Relaxed structures: Im-3m K(100) on R-3c Al2O3(11-23)

3 cells of K(100) on 2 of Al2O3(11-23), with [001] along [01-1-1]; the film is strained by +0.8% and −4.7% in the plane and +4.0% along its normal. The learned potential PET-MAD placed the film on the substrate, for up to three pairs of terminations. DFT then relaxed up to 6 Å on each side of the interface, with the rest of the substrate held and the rest of the film rigid, and the same atoms of each slab alone.

The interface (Al64K15O96), relaxed in r2SCAN+rVV10:
175
Lattice="5.1145 0 0 -0.7048 15.8492 0 0 0 43.2" pbc="T T F"
Al 4.416 0.338 7.595
O 2.74 0.616 7.604
Al 1.506 8.262 7.595
O -0.17 8.541 7.604
O 3.431 3.357 7.764
O 4.097 5.739 7.789
O 0.522 11.281 7.764
O 1.187 13.664 7.789
O 1.076 3.881 7.875
Al 2.481 4.957 7.949
O 3.28 11.805 7.875
Al -0.429 12.882 7.949
O 1.599 6.601 8.021
O 3.804 14.526 8.021
O 0.41 1.463 8.102
Al 2.046 2.3 8.089
O 2.614 9.388 8.102
Al 4.251 10.224 8.089
Al 4.71 4.222 8.78
Al 4.776 6.993 8.803
Al 1.8 12.147 8.78
Al 1.866 14.917 8.803
O 2.776 4.918 9.773
O -0.134 12.842 9.773
O 2.009 2.165 9.931
O 3.492 7.645 9.911
O 4.213 10.089 9.931
O 0.582 15.57 9.911
O 3.901 0.231 10.035
Al 0.255 1.388 9.962
O 0.991 8.155 10.035
Al 2.459 9.313 9.962
O 0.283 5.72 10.077
O 2.488 13.644 10.077
O 4.568 3.009 10.249
Al 2.025 6.515 10.155
O 1.658 10.933 10.249
Al 4.23 14.44 10.155
Al 2.791 3.528 10.918
Al -0.119 11.452 10.918
Al 2.469 0.737 11.147
Al 4.674 8.662 11.147
O 0.639 1.24 11.811
O 2.844 9.165 11.811
O 1.324 4.016 11.969
Al 0.209 5.634 11.97
O 1.999 6.443 11.969
O 3.529 11.941 11.969
Al 2.414 13.559 11.97
O 4.204 14.368 11.969
O 3.206 2.07 12.203
Al -0.119 2.879 12.202
O 3.881 4.497 12.203
O 0.296 9.994 12.203
Al 2.086 10.804 12.202
O 0.971 12.421 12.203
O 4.556 7.27 12.372
O 1.647 15.195 12.372
Al 2.766 7.768 13.01
Al -0.143 15.693 13.01
Al 2.439 5.013 13.243
Al -0.471 12.938 13.243
O 0.649 5.512 13.881
O 2.853 13.436 13.881
O 4.233 0.361 14.05
O 4.909 2.788 14.05
O 1.324 8.285 14.05
O 1.999 10.712 14.05
Al 3.119 1.978 14.051
Al 0.209 9.903 14.051
O 1.676 0.841 14.284
O 3.206 6.339 14.284
Al -0.119 7.148 14.283
O 3.881 8.766 14.284
O 0.296 14.263 14.284
Al 2.086 15.073 14.283
O 2.352 3.615 14.453
O 4.556 11.539 14.453
Al 0.561 4.113 15.091
Al 2.766 12.037 15.091
Al 0.234 1.358 15.323
Al 2.439 9.283 15.323
O 3.558 1.856 15.961
O 0.649 9.781 15.961
O 4.233 4.63 16.13
Al 3.119 6.247 16.131
O -0.206 7.057 16.13
O 1.324 12.554 16.13
Al 0.209 14.172 16.131
O 1.999 14.981 16.13
O 1.001 2.683 16.364
Al 2.791 3.493 16.364
O 1.676 5.11 16.364
O 3.206 10.608 16.364
Al -0.119 11.417 16.364
O 3.881 13.035 16.364
O 2.351 7.884 16.534
O -0.558 15.808 16.534
Al 3.471 0.457 17.171
Al 0.561 8.382 17.171
Al 0.234 5.627 17.404
Al 2.439 13.552 17.404
O 3.558 6.125 18.042
O 0.649 14.05 18.042
O 2.029 0.974 18.211
Al 0.914 2.592 18.212
O 2.704 3.401 18.211
O 4.234 8.899 18.211
Al 3.119 10.516 18.212
O -0.206 11.326 18.211
O 4.59 1.453 18.446
O 1.017 6.944 18.439
O 1.68 9.377 18.448
O 3.221 14.868 18.436
Al 2.8 7.77 18.473
Al -0.11 15.694 18.473
O 0.158 4.228 18.616
O 2.362 12.152 18.616
Al 3.47 4.729 19.258
Al 0.56 12.653 19.258
Al 3.127 1.949 19.481
Al 0.216 9.875 19.482
O 1.358 2.457 20.176
O 3.56 10.383 20.174
O 2.035 5.244 20.315
Al 0.954 6.835 20.263
O 2.713 7.688 20.347
O 4.236 13.171 20.316
Al 3.152 14.756 20.258
O -0.206 15.608 20.348
O 3.912 3.28 20.489
Al 0.588 4.099 20.52
O 4.602 5.729 20.522
O 0.999 11.204 20.492
Al 2.79 12.025 20.522
O 1.688 13.653 20.52
O 3.089 0.533 20.638
O 0.171 8.46 20.641
Al 1.221 1.142 21.517
Al 3.423 9.076 21.515
Al 3.223 6.288 21.625
Al 0.298 14.202 21.621
Al 3.85 3.19 22.295
O 1.402 6.737 22.297
Al 0.943 11.117 22.304
O 2.606 11.934 22.348
O 3.607 14.646 22.34
Al 3.46 0.436 22.422
O 0.4 4.016 22.355
Al 0.539 8.365 22.425
O 4.874 1.538 22.519
O 1.958 9.459 22.518
O 1.094 15.5 22.634
O 2.514 2.029 22.681
O 4.002 7.572 22.668
O -0.402 9.957 22.684
O 3.066 4.811 22.819
O 0.162 12.734 22.818
Al 1.349 5.18 23.258
Al 3.559 13.052 23.296
K 1.016 2.223 24.65
K 3.22 9.861 24.684
K 0.873 14.354 24.937
K 3.824 6.193 25.096
K 3.414 12.617 27.568
K 3.779 1.731 27.997
K 1.143 4.483 30.343
K 0.908 9.766 30.343
K 0.673 15.049 30.343
K 3.826 1.837 33.049
K 3.592 7.121 33.049
K 3.357 12.404 33.049
K 1.167 4.48 35.888
K 0.932 9.763 35.888
K 0.697 15.046 35.888

The strained slab of Im-3m K(100) alone (K15), relaxed in r2SCAN+rVV10:
15
Lattice="5.1145 0 0 -0.7048 15.8492 0 0 0 25.6" pbc="T T F"
K 1.171 4.489 7.253
K 0.936 9.772 7.253
K 0.701 15.055 7.253
K 3.83 1.847 10.091
K 3.595 7.13 10.091
K 3.36 12.413 10.091
K 1.147 4.492 12.802
K 0.912 9.775 12.802
K 0.677 15.059 12.802
K 3.83 1.847 15.509
K 3.595 7.13 15.509
K 3.361 12.413 15.509
K 1.171 4.489 18.347
K 0.936 9.772 18.347
K 0.701 15.055 18.347
